V8Ni3Pd (C2/m)

V8Ni3Pd was modelled from V2Pd (Fmmm; itself a constructed crystal) by replacing 75% of the Pd by Ni in an ordered pattern.

The geometry is from r2SCAN (500 eV cutoff) under symmetry constraints. Values from PBEsol and the machine-learned potential SevenNet-0 follow a separate relaxation.

Computing times, on virtual CPUs of a shared AMD EPYC server
Method | k-points | One run
r2SCAN | 6×6×5 | 76 s on 1 CPU
PBEsol | 6×6×5 | 59 s on 1 CPU
SevenNet-0 | n/a | under 1 s on 1 CPU
One run is the wall time to compute the 12-atom cell from scratch, at fixed geometry with those k-points, plus any analysis of its bands, orbitals and charges, which differs between methods.

The properties listed below are for a state with no moment on Ni. The density of states is a broadened average over interpolated bands, and can be 20% or more from the value at the Fermi level itself.

Property | r2SCAN | PBEsol | SevenNet-0
Formation energy (eV/atom) | −0.134 | −0.147 | −0.123
Volume per atom (Å³) | 12.54 | 12.33 | 13.12
Bulk modulus (GPa) | n/a | 214 | 196
Density of states within 0.4 eV of E_F (states/eV per atom) | 1.01 | 1.04 | n/a
Shear modulus (GPa) | n/a | 70 | 31
Debye temperature from elasticity (K) | n/a | 436 | 296

It has no band gap in r2SCAN, and the states at the Fermi level are mainly V d.

At 0 K, r2SCAN finds no imaginary vibration at the zone centre. Its r2SCAN energy of mixing from V2Pd and V2Ni in the Fmmm structure is +9 meV/atom.

The crystal is monoclinic (C2/m). Its primitive cell in extended XYZ format, in Å:
12
Lattice="-3.256 3.8975 -0.0003 -3.256 -3.8975 0.0003 0 -1.9492 5.9305" pbc="T T T"
V -1.572 -1.951 3.978
V -3.256 -3.9 4.002
V -3.256 -0.002 3.983
V -4.94 -1.951 3.978
V -3.256 -1.947 1.948
V -1.572 0.001 1.953
V -4.94 0.001 1.953
V -3.256 1.951 1.928
Ni 0 0 0
Ni -1.628 -1.949 0
Ni -1.628 1.949 0
Pd -3.256 0 0